Relaxed surfaces of Mg9Te5As4Zn2 (I-4m2)

Miller indices refer to the conventional cell with roughly a = 4.4 Å, c = 58.0 Å. A slab's termination, or an adsorbate's site, needn't be the most stable one. Unless it was free, the lattice is the bulk crystal's, which may come from another functional.

A (1 1 18) slab (20 As, 45 Mg, 25 Te and 10 Zn atoms), relaxed in r2SCAN+rVV10:
100
Lattice="6.1541 0 0 0 40.2452 0 0 0 23.557" pbc="T T F"
Te 4.485 35.137 6.748
Te 4.444 12.705 6.878
Te 4.39 30.446 6.938
Te 4.51 39.796 6.851
Te 4.503 17.362 7.004
As 4.382 8.044 7.205
As 4.35 25.847 7.333
Mg 5.662 32.79 7.501
Mg 5.735 37.445 7.477
As 5.004 4.042 7.565
Mg 5.712 14.999 7.625
Mg 5.453 10.304 7.706
As 4.996 21.847 7.712
Mg 0.09 6.381 7.781
Mg 5.461 28.09 7.801
Mg 5.916 1.614 7.854
Zn 3.466 5.96 7.889
Mg 0.07 24.193 7.921
Mg 5.914 19.42 8.012
Zn 3.455 23.761 8.031
Mg 3.106 35.206 9.143
Mg 3.051 12.787 9.26
Mg 3.042 30.582 9.345
Te 1.531 32.911 9.344
Te 1.608 37.548 9.319
Mg 3.237 39.82 9.321
Te 1.48 10.483 9.404
Te 1.586 15.136 9.467
Mg 3.234 17.395 9.474
As 1.744 1.801 9.568
Zn 0.23 3.948 9.646
Mg 3.174 8.283 9.56
Te 1.437 28.308 9.55
Mg 3.339 3.846 9.658
As 1.755 6.009 9.718
As 1.743 19.62 9.726
Mg 3.145 26.11 9.689
Mg 3.336 21.664 9.811
Zn 0.224 21.765 9.791
As 1.745 23.826 9.853
Te 4.618 35.275 11.505
Te 4.604 12.848 11.613
Mg 0.026 37.568 11.591
As 4.768 39.855 11.551
Mg 0.198 1.688 11.699
Zn 3.229 1.691 11.7
Mg 0.008 15.143 11.739
As 4.769 17.437 11.703
Mg 6.148 32.963 11.651
Mg 0.008 6.06 11.818
Mg 0.073 10.602 11.778
Te 4.488 30.724 11.778
As 4.769 3.766 11.854
Te 4.604 8.355 11.944
Mg 0.198 19.515 11.857
Zn 3.229 19.513 11.857
Mg 6.148 28.485 11.906
As 4.768 21.593 12.006
Mg 0.026 23.88 11.966
Te 4.618 26.174 12.052
As 1.745 37.622 13.704
Mg 3.336 39.784 13.746
As 1.743 1.583 13.831
As 1.755 15.194 13.839
Zn 0.224 39.683 13.766
Zn 0.23 17.255 13.911
Mg 3.339 17.357 13.899
Mg 3.145 35.338 13.868
Mg 3.174 12.92 13.997
As 1.744 19.402 13.989
Te 1.437 33.14 14.007
Mg 3.234 3.808 14.083
Te 1.586 6.067 14.09
Te 1.48 10.72 14.153
Mg 3.237 21.629 14.236
Te 1.608 23.9 14.238
Te 1.531 28.537 14.213
Mg 3.042 30.866 14.212
Mg 3.051 8.416 14.297
Mg 3.106 26.243 14.414
Mg 5.914 1.783 15.545
Zn 3.455 37.687 15.526
Mg 0.07 37.255 15.636
Zn 3.466 15.243 15.668
Mg 5.916 19.589 15.703
Mg 0.09 14.822 15.776
Mg 5.461 33.358 15.756
As 4.996 39.602 15.845
Mg 5.712 6.204 15.932
Mg 5.453 10.899 15.851
As 5.004 17.161 15.992
Mg 5.735 24.003 16.08
Mg 5.662 28.658 16.056
As 4.35 35.601 16.224
As 4.382 13.159 16.352
Te 4.503 3.841 16.553
Te 4.39 31.002 16.619
Te 4.444 8.498 16.679
Te 4.51 21.652 16.706
Te 4.485 26.312 16.809

A (101) slab (12 As, 27 Mg, 15 Te and 6 Zn atoms), relaxed in r2SCAN+rVV10 with the first 22 atoms held:
60
Lattice="4.3516 0 0 -2.1758 29.2826 0 0 0 27.1113" pbc="T T F"
Zn 0 22.366 11.272
Mg 0 25.419 11.5
Te 2.176 27.102 11.625
Mg 2.176 2.894 12.003
As 0 4.489 12.122
Zn 2.176 5.947 12.231
Mg 2.176 9 12.458
Te 0 10.683 12.584
Mg 2.176 15.773 12.963
Te 0 17.468 13.089
Mg 2.176 22.204 13.442
As 0 23.661 13.551
Mg 2.176 28.636 13.921
Te 2.176 1.049 14.048
Mg 0 5.785 14.4
As 2.176 7.243 14.509
Mg 0 12.216 14.88
Te 2.176 13.914 15.006
Mg 0 18.989 15.384
As 2.176 20.585 15.503
Zn 0 22.042 15.612
Mg 0 25.095 15.839
Te 2.176 27.487 7.061
As 0 5.045 7.518
Mg 0 26.12 7.927
Mg 2.176 3.478 7.982
Te 0 11.153 8.021
Zn 2.176 6.241 8.113
Te 0 18.017 8.444
Mg 2.176 9.803 8.847
Mg 2.176 16.556 9.07
Mg 2.176 22.683 9.224
As 0 23.946 9.273
Mg 2.176 28.868 9.432
Te 2.176 1.352 9.633
Mg 0 6.072 10.057
As 2.176 7.561 10.163
Mg 0 12.537 10.418
Te 2.176 14.27 10.597
Mg 0 19.266 10.918
As 2.176 20.891 11.085
Te 2.176 26.813 16.023
As 0 4.081 16.42
Mg 2.176 2.526 16.474
Zn 2.176 5.599 16.612
Mg 2.176 8.674 16.859
Te 0 10.42 16.961
Mg 2.176 15.347 17.465
Te 0 17.114 17.49
Mg 2.176 21.971 17.698
As 0 23.404 17.764
Mg 2.176 28.849 17.879
Mg 0 5.689 18.513
Te 2.176 0.894 18.721
As 2.176 6.92 18.697
Mg 0 12.379 18.859
Mg 0 19.062 19.383
Zn 0 21.797 19.547
Te 2.176 13.74 19.698
As 2.176 20.526 20.066

A (103) slab (12 As, 27 Mg, 15 Te and 6 Zn atoms), relaxed in r2SCAN+rVV10 with the first 20 atoms held:
60
Lattice="4.3516 0 0 -2.1758 29.9223 0 0 0 26.3927" pbc="T T F"
Mg 0 4.396 11.43
Mg 0 24.242 11.407
Mg 2.176 14.486 11.456
As 2.176 5.822 11.748
Te 0 16.145 11.826
Te 2.176 25.89 11.775
Mg 0 10.69 12.836
Mg 2.176 0.934 12.885
Mg 2.176 20.78 12.862
As 0 2.495 13.234
Te 2.176 12.351 13.208
As 0 22.206 13.181
Zn 2.176 3.921 13.553
Mg 2.176 6.909 14.221
Mg 0 17.317 14.318
Mg 2.176 27.074 14.269
Te 0 8.556 14.589
Te 0 28.734 14.64
As 2.176 18.879 14.667
Zn 0 20.305 14.986
Te 0 17.608 7.313
Te 2.176 26.891 7.308
Mg 0 5.617 7.446
As 2.176 6.822 7.635
Mg 2.176 16.142 7.761
Mg 0 25.433 7.987
Te 2.176 13.536 8.716
Mg 2.176 21.858 8.78
As 0 3.422 8.866
As 0 23.083 9.01
Mg 2.176 2.041 9.122
Mg 0 11.972 9.144
Zn 2.176 5.038 9.33
Mg 2.176 27.942 9.85
Mg 2.176 7.861 9.973
Mg 0 18.318 10.029
Te 0 9.587 10.29
As 2.176 19.833 10.365
Te 0 29.58 10.382
Zn 0 21.298 10.845
Mg 0 23.376 15.609
Mg 0 3.38 15.693
As 2.176 4.827 15.909
Mg 2.176 13.358 15.919
Te 0 15.157 16.106
Te 2.176 25.002 16.099
Mg 2.176 19.975 17.028
Mg 0 9.787 17.282
As 0 21.389 17.264
Mg 0 29.841 17.271
Zn 2.176 2.803 17.449
As 0 1.632 17.727
Te 2.176 11.389 17.723
Mg 2.176 6.597 17.849
Mg 2.176 26.739 18.236
Mg 0 16.823 18.253
Zn 0 19.523 18.807
Te 0 7.593 19.021
As 2.176 18.201 19.139
Te 0 27.934 19.254
